Relaxed point defects in Cu2GeTe2S (Imm2)

Each is one defect in a periodic cell, named by the atoms that it adds and removes. Nearby atoms may have rearranged, and its site needn't be the most stable one. Unless it was free, the lattice is the bulk crystal's, which may come from another functional.

One Cu vacancy (Cu15Ge8S8Te16), relaxed in r2SCAN:
47
Lattice="8.3193 0 -5.5923 -16.6387 0 0 0 12.2586 0" pbc="T T T"
Cu 0 4.282 -5.582
Cu -4.19 7.974 -5.591
Cu 0 7.973 -5.587
Cu 4.19 7.974 -5.591
Cu -4.226 4.281 -5.543
Cu 4.226 4.281 -5.543
Ge -8.319 0 -5.412
Ge -4.162 0.024 -5.368
Ge 0 0.011 -5.358
Ge 4.162 0.024 -5.368
Te -10.271 4.048 -4.189
Te -6.367 4.048 -4.189
Te -2.094 8.227 -4.155
Te 2.094 8.227 -4.155
S -10.37 0 -4.105
S -6.268 0 -4.105
S -2.051 0.022 -4.076
S 2.051 0.022 -4.076
Te -2.096 4.044 -4.142
Te 2.096 4.044 -4.142
Te -10.384 8.201 -4.115
Te -6.255 8.201 -4.115
Cu -10.397 1.885 -2.829
Cu -6.242 1.885 -2.829
Cu -10.394 10.411 -2.795
Cu -6.245 10.411 -2.795
Cu -2.073 10.416 -2.793
Cu 2.073 10.416 -2.793
Cu -2.02 1.866 -2.748
Cu 2.02 1.866 -2.748
Ge -10.42 6.072 -2.572
Ge -6.218 6.072 -2.572
Ge -2.02 6.142 -2.576
Ge 2.02 6.142 -2.576
Te -12.474 2.113 -1.368
Te -4.164 2.113 -1.368
Te -8.319 2.092 -1.345
S -12.556 6.121 -1.291
S -8.319 6.128 -1.305
S -4.083 6.121 -1.291
S 0 6.09 -1.317
Te 0 10.132 -1.337
Te -12.479 10.177 -1.344
Te -8.319 10.173 -1.333
Te -4.159 10.177 -1.344
Te 0 2.165 -1.216
Cu 0 7.925 -0.009
